Relaxed point defects in MgZnS2 (Pna21)

Each is one defect in a periodic cell, named by the atoms that it adds and removes. Nearby atoms may have rearranged, and its site needn't be the most stable one. Unless it was free, the lattice is the bulk crystal's, which may come from another functional.

One S vacancy (Mg16S31Zn16, charge -2), relaxed in r2SCAN+rVV10:
63
Lattice="-6.7506 -7.8166 6.3433 6.7506 -7.8166 6.3433 -6.7506 7.8166 6.3433" pbc="T T T"
S 0.589 -2.836 2.457
S -2.633 -0.997 2.495
Zn -0.153 -0.51 3.341
S -3.919 -3.002 5.52
S -3.934 -6.793 5.57
S 2.764 -6.803 5.621
S -0.606 -4.946 5.625
S -4.005 1.006 5.604
S -0.561 -1.01 5.71
Zn 0.542 -6.85 6.349
Zn 3.924 -4.871 6.322
Zn -2.781 2.896 6.278
Zn -2.842 -4.917 6.375
Mg -6.211 -2.975 6.364
Mg 0.574 -2.97 6.431
Mg -2.834 -1.004 6.397
Zn -6.226 1.001 6.356
Mg -6.174 4.96 6.363
Zn -6.018 -6.334 6.872
S -2.876 2.957 8.626
S 0.626 -10.644 8.705
S 0.495 -6.887 8.694
S -2.953 -4.936 8.719
S 3.971 -4.898 8.666
S -6.264 0.919 8.703
S -2.847 -8.818 8.78
S -6.183 -2.951 8.816
S -2.758 -1.058 8.848
S 0.616 -2.915 8.877
Mg -7.119 -5.345 9.224
Mg -4.483 -6.949 9.303
Zn -3.962 -10.773 9.479
Zn 2.875 -10.666 9.503
Zn -0.604 -8.795 9.495
Mg 2.815 -6.891 9.483
Mg -0.66 -4.904 9.537
Zn -3.946 -2.974 9.516
Zn -7.309 -1.033 9.504
Mg -3.96 0.953 9.52
Mg -7.337 2.991 9.506
Zn -0.511 -0.952 9.661
S -0.691 -12.652 11.802
S -3.928 -10.802 11.845
S -0.512 -8.732 11.847
S -7.333 -5.003 11.818
S -10.616 -3.001 11.849
S -7.259 -0.944 11.849
S -4.027 -6.773 11.859
S -3.841 -2.951 11.87
S -0.614 -4.905 11.983
S -0.405 -0.769 11.971
Mg -2.831 -8.761 12.6
Mg -6.162 -2.994 12.589
Zn -6.225 -6.89 12.696
Zn -2.868 -4.92 12.672
Mg -9.549 -0.965 12.676
Mg -2.688 -0.945 12.74
S -6.235 -6.883 15.036
S -2.885 -4.825 15.02
S -2.776 -8.869 15.067
Mg -3.95 -6.856 15.85
Mg -7.326 -4.835 15.763
Zn -3.859 -10.806 15.856

One interstitial S atom (Mg16S33Zn16, charge -2), loosely relaxed in r2SCAN+rVV10:
65
Lattice="-6.7506 -7.8166 6.3433 6.7506 -7.8166 6.3433 -6.7506 7.8166 6.3433" pbc="T T T"
S 0.634 -2.834 2.443
Zn -0.59 -1.01 3.198
S -3.889 -3.024 5.393
S -0.585 -0.95 5.545
S -3.927 -6.791 5.613
S -4.003 1.051 5.561
S -0.588 -4.884 5.675
Zn 0.572 -6.842 6.295
Zn 3.953 -4.956 6.277
Zn -2.836 -4.848 6.325
Mg -6.091 4.806 6.348
Zn -6.159 -6.767 6.392
Mg 0.613 -2.892 6.382
Zn -6.219 0.939 6.435
Zn -2.869 2.876 6.429
Mg -6.11 -2.888 6.631
Mg -2.905 -1.005 6.56
S -4.933 -1.172 7.942
S 0.398 -6.897 8.634
S 3.75 -5.003 8.613
S 3.961 -8.85 8.693
S -6.244 -6.965 8.721
S -2.91 -4.749 8.658
S -6.498 1.234 8.747
S -2.919 2.901 8.748
S -2.818 -8.851 8.76
S 0.78 -2.898 8.811
S -2.204 -0.929 8.965
S -6.535 -3.356 9.066
Mg -4.071 0.737 9.319
Zn 2.729 -10.721 9.44
Mg -0.601 -4.81 9.448
Zn -3.959 -2.735 9.365
Zn -7.11 -1.065 9.357
Zn -3.911 -10.783 9.537
Zn -0.596 -8.831 9.49
Mg 2.65 -6.952 9.491
Mg -3.959 -6.794 9.485
Mg -7.466 3.179 9.604
Mg -7.628 -5.265 9.716
Zn -0.119 -0.926 9.676
S -0.511 -8.772 11.801
S -3.868 -2.953 11.75
S -7.225 -0.899 11.768
S -3.991 1.001 11.832
S -3.863 -10.81 11.867
S -3.978 -6.793 11.926
S -0.596 -4.937 11.882
S -10.548 -3.003 11.852
S -0.557 -12.71 11.956
S -0.343 -0.931 11.987
S -7.395 -5.071 12.121
Mg -6.182 -2.975 12.484
Mg -2.727 -0.96 12.548
Zn -2.814 -4.854 12.602
Mg -2.757 -8.783 12.652
Mg -9.477 -0.973 12.661
Zn -6.178 -6.939 12.769
S -2.9 -4.743 14.937
S -6.214 -2.873 14.985
S -2.687 -8.876 15.087
S -6.006 -6.813 15.086
Zn -3.752 -10.81 15.84
Mg -7.327 -4.897 15.834
Mg -3.741 -6.822 15.854

One interstitial S atom (Mg16S33Zn16, charge -1, atomic moments summing to 0.7 μB), relaxed in r2SCAN+rVV10:
65
Lattice="-6.7506 -7.8166 6.3433 6.7506 -7.8166 6.3433 -6.7506 7.8166 6.3433" pbc="T T T"
S 0.608 -2.849 2.405
Zn -0.594 -1.008 3.131
S -3.828 -3.024 5.389
S -0.483 -0.963 5.455
S -3.947 -6.812 5.649
S -0.592 -4.944 5.643
S -4.036 1.033 5.568
Zn 0.571 -6.862 6.329
Zn -6.21 -6.787 6.327
Zn -2.831 -4.88 6.336
Zn 3.968 -4.925 6.281
Mg 0.599 -2.938 6.344
Mg -6.134 4.851 6.314
Mg -2.779 -0.966 6.355
Zn -6.233 0.972 6.384
Zn -2.889 2.875 6.43
Mg -5.995 -2.858 6.542
S -4.272 -1.348 8.263
S -1.976 -0.037 8.516
S 3.731 -4.95 8.624
S 0.531 -10.755 8.74
S 3.935 -8.86 8.708
S -6.277 -6.927 8.668
S 0.411 -6.927 8.662
S -2.921 -4.849 8.676
S -6.455 1.008 8.712
S -2.992 3.067 8.734
S -2.769 -8.828 8.79
S 0.63 -2.904 8.786
S -6.553 -3.182 8.923
Zn 2.749 -10.77 9.438
Mg -4.07 0.898 9.383
Zn -0.555 -8.865 9.546
Mg -3.994 -6.865 9.488
Mg 2.668 -6.929 9.49
Mg -0.627 -4.878 9.481
Zn -7.301 -1.042 9.508
Zn -3.951 -10.671 9.553
Mg -7.604 -5.161 9.645
Zn -4.259 -3.176 9.564
Zn -0.201 -0.902 9.578
Mg -7.357 3.052 9.555
S -10.598 -3.006 11.841
S -3.904 -3.018 11.839
S -7.245 -0.946 11.85
S -0.556 -12.698 11.938
S -3.873 -10.801 11.879
S -0.468 -8.784 11.88
S -3.966 -6.816 11.918
S -0.605 -4.938 11.91
S -0.458 -0.931 11.876
S -3.99 1.01 11.861
S -7.407 -5.051 12.063
Mg -6.207 -3.001 12.645
Mg -2.791 -0.973 12.595
Mg -2.757 -8.798 12.679
Zn -2.819 -4.924 12.65
Mg -9.517 -1 12.698
Zn -6.175 -6.921 12.757
S -2.821 -4.768 14.969
S -2.775 -8.894 15.116
S -5.892 -6.781 15.065
Mg -7.409 -5.003 15.812
Zn -3.893 -10.802 15.85
Mg -3.693 -6.805 15.917

One interstitial Mg atom (Mg17S32Zn16, charge +1, atomic moments summing to 0.4 μB), loosely relaxed in r2SCAN+rVV10:
65
Lattice="-6.7506 -7.8166 6.3433 6.7506 -7.8166 6.3433 -6.7506 7.8166 6.3433" pbc="T T T"
S 0.613 -2.868 2.472
Zn -0.547 -0.974 3.185
S 2.923 -6.777 5.549
S -3.929 -2.871 5.481
S -0.495 -0.917 5.514
S -3.96 -6.778 5.64
S -4.01 1.011 5.627
S -0.616 -4.97 5.658
Zn 0.802 -6.828 6.248
Zn -2.945 -4.724 6.254
Mg 0.594 -2.928 6.327
Zn -6.206 -6.818 6.356
Zn 3.991 -4.848 6.36
Mg -6.197 -2.898 6.362
Mg -2.756 -0.929 6.362
Zn -6.22 0.986 6.378
Zn -2.818 2.871 6.365
Mg -6.199 4.857 6.388
Mg -1.662 -6.806 7.428
S -2.752 -8.81 8.703
S -6.265 -6.875 8.689
S 0.52 -6.853 8.67
S -2.833 -4.866 8.657
S 3.888 -4.844 8.679
S -6.243 0.938 8.714
S -2.854 2.997 8.681
S 0.611 -10.678 8.771
S 3.997 -8.829 8.763
S -6.13 -2.863 8.797
S 0.611 -2.842 8.76
S -2.735 -1.037 8.785
Mg -3.926 0.97 9.443
Zn 2.832 -10.705 9.479
Mg 2.843 -6.847 9.543
Mg -7.336 -4.853 9.513
Zn -7.281 -0.972 9.54
Zn -0.527 -0.948 9.533
Mg -7.336 2.952 9.521
Zn -3.912 -10.754 9.558
Zn -0.528 -8.837 9.565
Mg -4.025 -6.86 9.565
Mg -0.539 -4.777 9.603
Zn -3.915 -2.892 9.553
S -10.709 -3.115 11.811
S -3.868 -10.798 11.894
S -0.544 -8.715 11.871
S -3.877 -2.975 11.885
S -7.264 -0.869 11.908
S -0.444 -0.928 11.862
S -0.564 -12.729 11.952
S -3.998 -6.786 11.983
S -7.367 -4.923 11.952
S -0.645 -4.945 12.002
Mg -9.654 -1.142 12.532
Mg -2.814 -8.779 12.74
Zn -6.223 -6.819 12.706
Zn -2.864 -4.891 12.737
Mg -6.168 -2.93 12.674
Mg -2.721 -0.991 12.673
S -6.245 -6.869 15.033
S -2.876 -4.821 15.071
S -2.765 -8.841 15.19
Zn -3.929 -10.766 15.822
Mg -3.977 -6.833 15.867
Mg -7.33 -4.863 15.855

One interstitial Zn atom (Mg16S32Zn17, charge +1, atomic moments summing to 0.6 μB), loosely relaxed in r2SCAN+rVV10:
65
Lattice="-6.7506 -7.8166 6.3433 6.7506 -7.8166 6.3433 -6.7506 7.8166 6.3433" pbc="T T T"
S 0.599 -2.864 2.445
Zn -0.572 -0.981 3.18
S -3.906 -2.961 5.507
S -0.521 -0.919 5.507
S -4.056 -6.793 5.568
S 2.791 -6.788 5.589
S -0.613 -4.917 5.587
S -4.002 1.012 5.62
Zn -2.888 -4.871 6.247
Zn -6.259 -6.832 6.338
Zn 0.598 -6.833 6.25
Mg -6.184 -2.949 6.339
Mg 0.579 -2.917 6.324
Mg -2.791 -0.97 6.346
Zn 3.917 -4.884 6.352
Zn -6.208 0.977 6.369
Zn -2.846 2.904 6.355
Mg -6.188 4.878 6.357
Zn -1.726 -6.818 7.692
S -6.298 -6.886 8.673
S 0.495 -6.865 8.707
S -2.867 -4.865 8.699
S 3.855 -4.839 8.678
S -6.253 0.92 8.697
S -2.883 2.985 8.683
S 0.601 -10.699 8.774
S 3.964 -8.855 8.776
S -2.786 -8.841 8.767
S -6.141 -2.896 8.775
S 0.607 -2.846 8.762
S -2.768 -1.049 8.784
Zn 2.818 -10.746 9.515
Mg 2.835 -6.853 9.538
Mg -7.367 -4.869 9.508
Zn -7.29 -0.995 9.504
Zn -0.553 -0.965 9.529
Mg -3.96 0.959 9.486
Mg -7.348 2.944 9.477
Zn -3.964 -10.8 9.557
Zn -0.531 -8.862 9.585
Mg -4.078 -6.866 9.584
Mg -0.55 -4.774 9.606
Zn -3.958 -2.879 9.561
S -10.675 -3.035 11.841
S -7.246 -0.95 11.842
S -0.631 -12.746 11.948
S -3.883 -10.794 11.87
S -0.522 -8.74 11.883
S -7.389 -4.942 11.947
S -3.885 -2.997 11.871
S -0.517 -0.938 11.856
S -4.011 -6.796 11.992
S -0.63 -4.946 12.003
Mg -9.595 -1.025 12.562
Mg -2.804 -8.786 12.709
Zn -6.245 -6.83 12.699
Zn -2.854 -4.903 12.717
Mg -6.174 -2.967 12.675
Mg -2.793 -0.979 12.681
S -6.28 -6.881 15.023
S -2.891 -4.837 15.044
S -2.769 -8.858 15.146
Mg -3.994 -6.857 15.813
Zn -3.934 -10.753 15.853
Mg -7.354 -4.873 15.855

S in place of one Mg atom (Mg15S33Zn16, charge +2), loosely relaxed in r2SCAN+rVV10:
64
Lattice="-6.7506 -7.8166 6.3433 6.7506 -7.8166 6.3433 -6.7506 7.8166 6.3433" pbc="T T T"
S 0.624 -2.871 2.448
Zn -0.545 -1.013 3.201
S -0.533 -0.946 5.528
S -4 -6.815 5.599
S 2.743 -6.776 5.644
S -0.669 -4.908 5.622
S -3.984 1.08 5.6
S -4.033 -2.971 5.653
Zn 0.514 -6.818 6.344
Zn -2.8 2.963 6.336
Zn -6.188 -6.96 6.39
Zn -2.829 -5.03 6.435
Zn 3.879 -4.886 6.384
S -6.087 -2.91 6.379
Mg 0.6 -2.937 6.354
Mg -2.779 -0.846 6.387
Zn -6.156 1.115 6.391
Mg -6.16 4.87 6.354
S -6.044 -2.834 8.468
S -6.235 -6.93 8.706
S 0.497 -6.891 8.678
S -2.877 -4.87 8.726
S 3.866 -4.814 8.698
S -6.225 0.984 8.708
S -2.866 2.987 8.671
S 0.557 -10.704 8.814
S 3.964 -8.865 8.838
S -2.75 -8.844 8.804
S 0.609 -2.879 8.791
S -2.757 -0.991 8.799
Zn 2.758 -10.736 9.441
Mg -7.362 -4.94 9.434
Zn -3.909 -10.749 9.516
Zn -0.544 -8.782 9.509
Mg 2.779 -6.836 9.502
Mg -0.564 -4.878 9.524
Zn -0.516 -0.984 9.533
Zn -7.417 -0.759 9.539
Mg -7.354 2.993 9.52
Mg -3.972 -6.887 9.568
Zn -3.685 -2.917 9.568
Mg -3.945 1.006 9.558
S -7.235 -0.945 11.819
S -3.867 -10.808 11.851
S -0.453 -8.616 11.884
S -7.344 -4.924 11.875
S -10.63 -2.966 11.876
S -3.918 -2.981 11.851
S -0.544 -0.971 11.862
S -0.644 -12.927 11.989
S -3.988 -6.799 11.995
S -0.654 -4.916 11.965
Mg -2.803 -8.804 12.684
Zn -6.231 -6.833 12.679
Zn -2.866 -4.889 12.723
Mg -6.191 -2.961 12.705
Mg -9.524 -0.977 12.697
Mg -2.816 -0.966 12.718
S -6.271 -6.891 15.015
S -2.785 -8.86 15.115
S -2.902 -4.818 15.073
Mg -3.997 -6.856 15.833
Zn -3.942 -10.748 15.906
Mg -7.361 -4.907 15.874

S in place of one Mg atom (Mg15S33Zn16, charge -2), loosely relaxed in r2SCAN+rVV10:
64
Lattice="-6.7506 -7.8166 6.3433 6.7506 -7.8166 6.3433 -6.7506 7.8166 6.3433" pbc="T T T"
S 0.621 -2.896 2.434
Zn -0.547 -1.014 3.192
S -3.946 -2.942 5.455
S -0.515 -0.93 5.521
S -4.007 -6.758 5.614
S 2.697 -6.816 5.575
S -0.636 -4.905 5.633
S -3.983 1.043 5.624
Zn -6.243 -6.794 6.346
Zn 3.923 -4.931 6.337
Zn -2.929 -4.765 6.3
Mg 0.596 -2.926 6.329
Mg -2.844 -1.023 6.286
Zn -6.251 0.936 6.274
Zn -2.802 2.924 6.315
Mg -6.146 4.855 6.335
Zn 0.516 -6.793 6.38
S -6.592 -3.622 7.499
S -2.862 3.019 8.643
S -6.244 -6.973 8.689
S 0.469 -6.862 8.692
S 3.761 -4.893 8.683
S -2.89 -4.789 8.672
S -6.242 1.025 8.65
S -2.783 -8.828 8.789
S 3.991 -8.834 8.773
S 0.623 -2.842 8.772
S -2.695 -0.962 8.753
Mg -7.373 -4.893 9.345
S -6.03 -2.664 9.33
Zn -3.908 -10.731 9.535
Zn 2.797 -10.734 9.538
Mg 2.735 -6.892 9.54
Mg -3.97 -6.817 9.505
Mg -0.601 -4.839 9.484
Zn -0.496 -0.92 9.517
Mg -3.952 1.002 9.477
Mg -7.357 2.974 9.542
Zn -0.536 -8.803 9.551
Zn -3.755 -2.843 9.599
Zn -7.323 -0.79 9.582
S -0.751 -12.949 11.784
S -0.424 -8.768 11.811
S -10.613 -2.971 11.842
S -0.469 -0.965 11.846
S -3.873 -10.804 11.866
S -7.364 -4.98 11.858
S -0.598 -4.92 11.922
S -3.784 -2.963 11.933
S -7.327 -0.843 11.922
S -3.948 -6.814 11.952
Mg -6.17 -2.931 12.485
Mg -2.64 -8.829 12.637
Zn -6.184 -6.837 12.653
Zn -2.799 -4.918 12.706
Mg -9.596 -0.932 12.708
Mg -2.747 -0.911 12.688
S -6.209 -6.849 14.986
S -2.868 -4.838 15.029
S -6.135 -2.835 14.964
S -2.744 -8.833 15.105
Zn -3.892 -10.742 15.841
Mg -7.301 -4.802 15.788
Mg -3.951 -6.845 15.859

S in place of one Mg atom (Mg15S33Zn16, charge -4), loosely relaxed in r2SCAN+rVV10:
64
Lattice="-6.7506 -7.8166 6.3433 6.7506 -7.8166 6.3433 -6.7506 7.8166 6.3433" pbc="T T T"
S 0.61 -2.909 2.492
Zn -0.549 -0.973 3.187
S -3.866 -2.863 5.438
S -0.445 -0.969 5.522
S -3.952 1.018 5.536
S -4.13 -6.642 5.61
S 2.389 -7.02 5.731
S -0.661 -4.902 5.655
Zn -2.78 2.912 6.216
Zn -6.341 -6.177 6.338
Zn -2.927 -4.724 6.295
Mg 0.666 -2.987 6.326
Mg -2.765 -0.971 6.317
Zn -6.157 0.858 6.366
Mg -6.142 4.717 6.39
Zn 0.292 -6.892 6.468
S -6.722 -3.98 6.864
S -2.933 3.072 8.521
S 4.021 -8.821 8.733
S -6.248 -6.937 8.684
S -2.897 -4.752 8.685
S 3.843 -4.826 8.679
S -6.092 0.97 8.734
S -2.815 -8.785 8.83
S 0.423 -6.869 8.787
S 0.627 -2.881 8.754
S -2.673 -0.958 8.782
Mg -7.219 -4.691 9.17
Mg 2.774 -6.849 9.413
Zn -3.902 -10.717 9.537
Zn 2.809 -10.701 9.508
Mg -4 -6.768 9.513
Mg -0.619 -4.832 9.543
Zn -0.533 -8.841 9.595
Zn -0.477 -0.953 9.609
Mg -7.291 2.895 9.568
Zn -3.767 -2.804 9.679
Zn -7.303 -0.783 9.659
S -6.029 -2.653 9.765
Mg -3.705 1.073 9.786
S -7.346 -4.994 11.849
S -10.652 -2.998 11.82
S -3.791 -10.789 11.868
S -0.452 -8.772 11.866
S -3.943 -6.748 11.948
S -0.315 -1.125 11.887
S -0.567 -5.044 11.974
S -3.642 -2.936 12.032
S -7.646 -0.831 12.002
Mg -6.14 -2.826 12.288
Mg -2.686 -8.742 12.63
Zn -6.189 -6.825 12.62
Mg -2.607 -0.771 12.604
Zn -2.162 -12.277 12.746
Zn -2.754 -4.894 12.763
Mg -9.884 -0.891 12.763
S -6.176 -6.903 14.937
S -6.148 -2.867 14.951
S -2.739 -8.805 15.1
S -2.823 -4.85 15.086
Mg -7.369 -4.876 15.686
Zn -3.893 -10.732 15.832
Mg -3.961 -6.84 15.872
S -8.246 -6.072 17.575

S in place of one Mg atom (Mg15S33Zn16, charge -1, atomic moments summing to 0.6 μB), loosely relaxed in r2SCAN+rVV10:
64
Lattice="-6.7506 -7.8166 6.3433 6.7506 -7.8166 6.3433 -6.7506 7.8166 6.3433" pbc="T T T"
S 0.616 -2.866 2.445
Zn -0.563 -0.991 3.201
S -3.978 -2.983 5.525
S -0.547 -0.931 5.531
S -4.004 -6.784 5.607
S 2.71 -6.808 5.593
S -0.643 -4.913 5.622
S -3.991 1.06 5.606
Zn -6.237 -6.864 6.326
Zn 3.896 -4.913 6.311
Zn -2.903 -4.828 6.321
Mg 0.587 -2.926 6.326
Mg -2.874 -0.999 6.307
Zn -6.257 0.972 6.278
Zn -2.809 2.932 6.313
Mg -6.143 4.854 6.346
Zn 0.513 -6.803 6.364
S -6.311 -3.597 7.253
S -2.871 3.006 8.646
S 0.597 -10.647 8.707
S -6.238 -6.955 8.674
S 0.515 -6.848 8.682
S -2.879 -4.819 8.685
S 3.911 -4.826 8.661
S -6.239 1.025 8.655
S -2.761 -8.827 8.777
S 3.971 -8.842 8.804
S 0.627 -2.857 8.77
S -2.742 -1.002 8.769
S -6.06 -2.695 9.16
Mg -7.261 -4.882 9.4
Zn -3.903 -10.725 9.518
Mg -3.961 -6.845 9.511
Mg 2.798 -6.824 9.514
Mg -0.586 -4.851 9.501
Zn -0.522 -0.952 9.513
Zn -7.356 -0.779 9.542
Mg -3.954 0.996 9.493
Mg -7.359 2.987 9.527
Zn 2.768 -10.736 9.566
Zn -0.533 -8.753 9.576
Zn -3.751 -2.903 9.629
S -0.737 -12.963 11.815
S -3.881 -10.79 11.849
S -0.455 -8.725 11.831
S -10.618 -2.97 11.831
S -0.501 -0.989 11.845
S -7.353 -4.949 11.886
S -0.628 -4.903 11.939
S -3.842 -2.967 11.937
S -7.291 -0.882 11.872
S -3.986 -6.8 11.952
Mg -2.685 -8.791 12.621
Mg -6.181 -2.931 12.62
Zn -6.214 -6.839 12.665
Zn -2.83 -4.915 12.72
Mg -9.568 -0.949 12.691
Mg -2.771 -0.931 12.71
S -6.244 -6.866 14.998
S -2.889 -4.822 15.048
S -2.768 -8.821 15.09
Zn -3.891 -10.736 15.838
Mg -3.976 -6.84 15.85
Mg -7.325 -4.82 15.795

S in place of one Mg atom (Mg15S33Zn16, charge -3, atomic moments summing to 0.7 μB), relaxed in r2SCAN+rVV10:
64
Lattice="-6.7506 -7.8166 6.3433 6.7506 -7.8166 6.3433 -6.7506 7.8166 6.3433" pbc="T T T"
S 0.625 -2.923 2.492
Zn -0.555 -1.03 3.216
S -3.91 -2.886 5.464
S -0.478 -0.972 5.544
S -4.057 -6.675 5.623
S -3.967 1.028 5.563
S 2.546 -6.867 5.704
S -0.636 -4.91 5.656
Zn -2.812 2.925 6.245
Zn -2.9 -4.724 6.293
Mg -2.801 -0.983 6.328
Zn -6.191 0.883 6.328
Zn 0.418 -6.872 6.423
Zn -6.278 -6.439 6.391
Mg 0.648 -2.971 6.358
Mg -6.151 4.787 6.39
S -6.759 -4.081 6.928
S -2.918 3.05 8.556
S -6.233 -6.993 8.73
S -2.882 -4.763 8.675
S 3.79 -4.825 8.733
S -6.154 0.968 8.701
S -2.781 -8.805 8.828
S 4.013 -8.83 8.76
S 0.433 -6.869 8.751
S 0.607 -2.845 8.792
S -2.694 -0.939 8.8
Mg -7.299 -4.835 9.27
Zn -3.891 -10.722 9.545
Zn 2.796 -10.707 9.532
Mg 2.751 -6.874 9.458
Mg -3.963 -6.785 9.509
Mg -0.605 -4.834 9.532
S -6.066 -2.732 9.481
Zn -0.512 -8.839 9.586
Zn -3.788 -2.824 9.617
Zn -0.499 -0.914 9.622
Zn -7.313 -0.826 9.598
Mg -7.313 2.907 9.568
Mg -3.843 1.058 9.68
S -1.272 -13.628 11.307
S -3.81 -10.747 11.886
S -0.437 -8.794 11.863
S -3.952 -6.74 11.944
S -7.365 -5 11.858
S -10.642 -2.961 11.853
S -0.37 -1.025 11.926
S -7.502 -0.841 11.942
S -0.577 -4.99 11.968
S -3.703 -2.936 11.961
Mg -6.15 -2.875 12.244
Mg -2.675 -8.716 12.632
Zn -6.191 -6.846 12.63
Mg -2.685 -0.822 12.648
Zn -2.775 -4.881 12.747
Zn -2.306 -12.269 12.835
Mg -9.737 -0.896 12.754
S -6.184 -6.889 14.947
S -6.118 -2.828 14.899
S -2.755 -8.806 15.102
S -2.839 -4.83 15.071
Mg -7.318 -4.808 15.607
Zn -3.92 -10.701 15.869
Mg -3.959 -6.825 15.874

Mg in place of one S atom (Mg17S31Zn16, charge -2), relaxed in r2SCAN+rVV10:
64
Lattice="-6.7506 -7.8166 6.3433 6.7506 -7.8166 6.3433 -6.7506 7.8166 6.3433" pbc="T T T"
Mg -0.299 -0.647 2.728
S -3.965 -6.792 5.545
S -3.894 -2.955 5.508
S -0.544 -0.832 5.484
S 2.76 -6.763 5.569
S -0.581 -4.904 5.584
S -4.047 1.054 5.575
Zn 0.565 -6.8 6.326
Zn -2.808 -4.88 6.259
Zn 3.934 -4.847 6.297
Mg -6.213 -3.002 6.279
Mg 0.58 -2.852 6.276
Mg -2.824 -0.922 6.292
Zn -6.263 0.947 6.292
Mg -6.231 4.83 6.303
Zn -2.968 2.966 6.514
Zn -6.44 -7.01 6.677
Mg -4.274 -7.058 8.241
S -2.586 -8.905 8.415
S -2.98 -4.951 8.611
S -6.273 0.862 8.63
S 3.984 -8.776 8.721
S 0.54 -6.872 8.66
S 4.053 -4.872 8.659
S -6.196 -3.007 8.73
S 0.585 -2.956 8.724
S -2.847 -1.109 8.729
S -6.192 4.894 8.693
S 0.65 -10.725 8.832
S -3.004 3.006 8.766
Zn -0.543 -8.793 9.441
Mg -0.692 -4.933 9.436
Zn -3.996 -3.023 9.45
Zn 2.887 -10.676 9.525
Mg 2.825 -6.787 9.471
Zn -7.252 -1.074 9.463
Zn -0.634 -1.104 9.491
Mg -3.961 0.963 9.454
Mg -7.277 2.927 9.485
Mg -7.052 -5.192 9.64
Zn -4.45 -9.441 9.814
Zn -5.367 -7.178 10.551
S -3.895 -10.726 11.822
S -0.566 -8.778 11.803
S -10.728 -3.029 11.775
S -3.953 -3.016 11.81
S -0.632 -1.045 11.781
S -7.134 -0.919 11.778
S -0.611 -12.83 11.939
S -0.689 -4.986 11.885
S -7.524 -4.828 12.102
Mg -9.474 -1.043 12.35
S -4.069 -6.762 12.478
Mg -2.881 -0.987 12.632
Zn -2.853 -4.827 12.744
Mg -6.2 -2.937 12.748
Mg -2.815 -8.8 12.764
Zn -6.455 -6.717 12.926
S -2.833 -4.782 15.092
S -2.769 -8.902 15.214
S -6.384 -6.919 15.196
Mg -4.008 -6.834 15.722
Zn -3.908 -10.876 15.807
Mg -7.501 -4.849 15.855

Mg in place of one S atom (Mg17S31Zn16, charge -4), loosely relaxed in r2SCAN+rVV10:
64
Lattice="-6.7506 -7.8166 6.3433 6.7506 -7.8166 6.3433 -6.7506 7.8166 6.3433" pbc="T T T"
S 0.618 -2.886 2.517
Zn -0.596 -1.049 3.352
S -3.876 -3.053 5.298
S -0.577 -4.928 5.624
S -0.655 -0.966 5.641
S -3.975 -6.784 5.651
S 2.745 -6.705 5.682
S -3.978 0.859 5.773
Mg -6.27 -3.115 6.162
Zn -2.851 2.816 6.339
Zn 0.534 -6.833 6.43
Zn -2.835 -4.842 6.376
Mg 0.555 -2.887 6.362
Zn -6.217 0.996 6.444
Mg -6.109 4.868 6.423
Zn -6.172 -6.74 6.507
Zn 3.939 -4.841 6.48
Mg -3.921 -1.413 7.147
Zn -5.098 -3.687 8.396
Zn -7.037 -2.236 8.497
S 4.017 -8.813 8.727
S -2.84 -8.705 8.715
S -2.649 -4.831 8.664
S -6.168 0.984 8.749
S -2.853 3.199 8.656
S 0.562 -10.667 8.841
S -6.365 -6.99 8.801
S 0.625 -6.866 8.751
S 3.856 -4.882 8.799
S 0.634 -2.822 8.816
S -2.734 -0.75 9.174
Zn 2.875 -10.72 9.368
Mg -4.042 -6.608 9.434
Zn -0.627 -8.687 9.456
Mg -0.472 -4.858 9.543
Mg -7.196 -4.699 9.48
Mg -7.312 2.901 9.534
Zn -3.907 -10.573 9.583
Zn -0.479 -0.897 9.609
Mg -3.934 1.285 9.574
Mg 2.861 -6.92 9.68
Mg -4.999 -1.795 10.108
S -0.503 -8.679 11.744
S -0.745 -12.945 11.778
S -3.864 -10.744 11.92
S -3.959 -6.822 11.907
S -10.601 -3.023 11.874
S -7.121 -0.929 11.912
S -0.371 -0.922 11.95
S -7.382 -5.004 12.002
S -0.585 -4.904 11.984
S -3.895 -2.906 12.091
Zn -6.208 -6.942 12.63
Zn -2.852 -4.903 12.633
Mg -9.436 -0.971 12.585
Mg -2.703 -0.885 12.627
Mg -2.676 -8.788 12.82
Mg -6.221 -2.994 12.767
S -6.176 -6.867 14.993
S -2.829 -4.859 14.98
S -2.8 -8.772 15.216
Mg -7.34 -4.908 15.739
Zn -3.867 -10.689 15.848
Mg -3.945 -6.816 15.898

Mg in place of one S atom (Mg17S31Zn16, charge +1, atomic moments summing to 0.5 μB), relaxed in r2SCAN+rVV10:
64
Lattice="-6.7506 -7.8166 6.3433 6.7506 -7.8166 6.3433 -6.7506 7.8166 6.3433" pbc="T T T"
S 0.598 -2.887 2.457
Zn -0.516 -0.941 3.142
S -0.363 -0.962 5.474
S -0.673 -4.958 5.637
S -4 0.993 5.634
S -3.99 -6.781 5.663
S 2.705 -6.792 5.665
S -3.886 -2.866 5.654
Mg -2.561 -0.864 6.318
Zn -6.207 -6.868 6.383
Zn 0.483 -6.862 6.379
Zn 3.878 -4.912 6.393
Mg 0.616 -3.008 6.352
Zn -6.209 1.213 6.379
Zn -2.857 2.918 6.362
Mg -6.165 4.904 6.356
Zn -2.878 -4.888 6.46
Mg -5.371 -1.308 7.625
S 0.444 -6.853 8.737
S -6.288 -6.786 8.718
S 3.848 -4.863 8.71
S -6.222 0.823 8.677
S -2.923 3.016 8.688
S -2.782 -8.821 8.831
S 3.987 -8.829 8.795
S -3.022 -4.725 8.768
S 0.587 -2.897 8.788
S -2.822 -0.969 8.756
S -9.369 -1.119 8.888
S 0.599 -10.743 9.007
Mg -3.996 -6.816 9.547
Mg 2.748 -6.849 9.515
Mg -0.7 -4.825 9.508
Zn -4.347 -2.871 9.544
Zn -0.549 -1.01 9.536
Mg -7.311 2.884 9.523
Zn -3.941 -10.709 9.566
Zn 2.969 -10.73 9.583
Zn -0.595 -8.721 9.56
Mg -7.389 -4.75 9.617
Mg -3.97 1.036 9.583
Zn -7.177 -1.999 9.769
Mg 0.523 -10.912 11.512
S -0.693 -12.889 11.882
S -3.845 -10.802 11.891
S -10.643 -2.999 11.872
S -3.978 -2.996 11.889
S -0.547 -0.934 11.873
S -0.415 -8.743 12.007
S -3.902 -6.828 11.998
S -0.677 -4.863 11.956
S -7.238 -1.008 11.953
S -7.353 -5.025 12.084
Zn -6.107 -6.891 12.728
Zn -2.89 -4.872 12.739
Mg -9.536 -0.988 12.704
Mg -2.841 -0.988 12.679
Mg -2.757 -8.833 12.822
Mg -6.21 -3.002 12.825
S -6.144 -6.988 15.052
S -2.867 -4.855 15.085
Mg -7.412 -5.082 15.758
Zn -3.931 -10.744 15.864
Mg -3.853 -6.944 15.912
